Relaxed structures: Fm-3m CsF(100) on P4/nmm BaZrN2(001)

1 cell of CsF(100) on 1 of BaZrN2(001), with [01-1] along [100]; the film is strained by −1.1% and −1.1% in the plane and +0.7% along its normal. The learned potential PET-MAD placed the film on the substrate, for up to three pairs of terminations. DFT then relaxed up to 6 Å on each side of the interface, with the rest of the substrate held and the rest of the film rigid, and the same atoms of each slab alone.

The interface (6 Ba, 7 Cs, 7 F, 12 N and 6 Zr atoms), relaxed in r2SCAN+rVV10:
38
Lattice="4.1627 0 0 0 4.1627 0 0 0 57.6" pbc="T T F"
Ba 0.007 2.078 6.902
N 2.077 4.157 7.251
Zr 2.082 4.161 9.227
N 2.081 2.079 9.963
N 0.002 4.159 9.961
Zr 0 2.081 10.684
N 0 2.081 12.674
Ba 2.081 0 12.856
Ba 0 2.081 15.401
N 2.081 0 15.584
Zr 2.081 0 17.576
N 0 0 18.31
N 2.081 2.081 18.31
Zr 0 2.081 19.044
N 0 2.081 21.035
Ba 2.081 0 21.218
Ba 0 2.081 23.763
N 2.081 0 23.946
Zr 2.081 0 25.933
N 0 0.001 26.669
N 2.081 2.082 26.669
Zr 0 2.082 27.399
N 0 2.082 29.383
Ba 2.08 0.001 29.597
F 2.08 0.003 32.286
Cs 4.161 2.084 32.474
Cs 2.083 0.003 35.436
F 0.001 2.084 35.519
F 2.083 0.006 38.448
Cs 0.002 2.087 38.448
Cs 2.083 0.006 41.445
F 0.002 2.087 41.445
F 2.083 0.006 44.442
Cs 0.002 2.087 44.442
Cs 2.09 0.014 47.447
F 0.003 2.096 47.521
F 2.079 0.007 50.361
Cs 0 2.089 50.481

The strained slab of Fm-3m CsF(100) alone (7 Cs and 7 F atoms), relaxed in r2SCAN+rVV10:
14
Lattice="4.1627 0 0 0 4.1627 0 0 0 32" pbc="T T F"
Cs 4.154 2.087 6.958
F 2.069 0.003 7.074
F 0.008 2.119 9.921
Cs 2.095 0.039 9.999
F 2.094 0.016 13.009
Cs 0.013 2.097 13.009
Cs 2.094 0.016 16.006
F 0.013 2.097 16.006
F 2.094 0.016 19.003
Cs 0.013 2.097 19.003
Cs 2.101 0.024 22.008
F 0.014 2.106 22.082
F 2.09 0.016 24.923
Cs 0.011 2.098 25.042
